Relaxed crystal structures

AlSeCl (P21/c), relaxed in r2SCAN+rVV10:
{"group": "P2_1/c", "cell": {"a": 7.147, "b": 6.677, "c": 7.268, "beta": 116.79}, "sites": [["Al", "4e", 0.0653, 0.1925, 0.4121], ["Se", "4e", 0.1571, 0.6578, 0.9153], ["Cl", "4e", 0.3414, 0.1475, 0.0984]]}

AlSCl (P21/c), relaxed in r2SCAN+rVV10:
{"group": "P2_1/c", "cell": {"a": 7.053, "b": 6.425, "c": 6.963, "beta": 116.48}, "sites": [["Al", "4e", 0.0724, 0.1892, 0.4134], ["S", "4e", 0.1338, 0.66, 0.9072], ["Cl", "4e", 0.3518, 0.1501, 0.1119]]}

LaOCl (P4/nmm), relaxed in r2SCAN+rVV10:
{"group": "P4/nmm", "origin": 2, "cell": {"a": 4.102, "c": 6.897}, "sites": [["La", "2c", 0.25, 0.25, 0.1759], ["O", "2a", 0.75, 0.25, 0], ["Cl", "2c", 0.25, 0.25, 0.6312]]}

PbClF (P4/nmm), relaxed in r2SCAN+rVV10:
{"group": "P4/nmm", "origin": 2, "cell": {"a": 4.087, "c": 7.189}, "sites": [["Pb", "2c", 0.25, 0.25, 0.2056], ["F", "2a", 0.75, 0.25, 0], ["Cl", "2c", 0.25, 0.25, 0.6491]]}

BeICl (Ima2), relaxed in r2SCAN+rVV10:
{"group": "Ima2", "cell": {"a": 5.555, "b": 6.051, "c": 10.472}, "sites": [["Be", "4a", 0, 0, 0], ["I", "4b", 0.25, 0.2426, 0.127], ["Cl", "4b", 0.25, 0.8347, 0.8962]]}

ZnBrCl (I212121), relaxed in r2SCAN+rVV10:
{"group": "I2_12_12_1", "cell": {"a": 5.501, "b": 5.552, "c": 10.401}, "sites": [["Zn", "4c", 0, 0.25, 0.1214], ["Br", "4a", 0.2608, 0, 0.25], ["Cl", "4b", 0.25, 0.4862, 0]]}

MgBrCl (P3m1), relaxed in r2SCAN+rVV10:
{"group": "P3m1", "cell": {"a": 3.73, "c": 6.041}, "sites": [["Mg", "1a", 0, 0, 0], ["Br", "1b", "1/3", "2/3", 0.2549], ["Cl", "1c", "2/3", "1/3", 0.781]]}

AlSCl (Pmn21), relaxed in r2SCAN+rVV10:
{"group": "Pmn2_1", "cell": {"a": 3.643, "b": 7.405, "c": 5.22}, "sites": [["Al", "2a", 0, 0.1329, 0], ["S", "2a", 0, 0.8721, 0.7639], ["Cl", "2a", 0, 0.3669, 0.7776]]}

BSCl (P21/c), relaxed in r2SCAN+rVV10:
{"group": "P2_1/c", "cell": {"a": 6.855, "b": 5.559, "c": 6.128, "beta": 116.76}, "sites": [["B", "4e", 0.0668, 0.1939, 0.4194], ["S", "4e", 0.1074, 0.6563, 0.8993], ["Cl", "4e", 0.3274, 0.1642, 0.0903]]}

AlSeCl (P21/m), relaxed in r2SCAN+rVV10:
{"group": "P2_1/m", "cell": {"a": 6.391, "b": 3.777, "c": 6.532, "beta": 90.6}, "sites": [["Al", "2e", 0.8611, 0.25, 0.1353], ["Se", "2e", 0.2389, 0.25, 0.0784], ["Cl", "2e", 0.747, 0.25, 0.4336]]}

BeICl (I212121), relaxed in r2SCAN+rVV10:
{"group": "I2_12_12_1", "cell": {"a": 5.468, "b": 6.098, "c": 9.71}, "sites": [["Be", "4c", 0, 0.25, 0.1115], ["I", "4a", 0.2379, 0, 0.25], ["Cl", "4b", 0.25, 0.4243, 0]]}
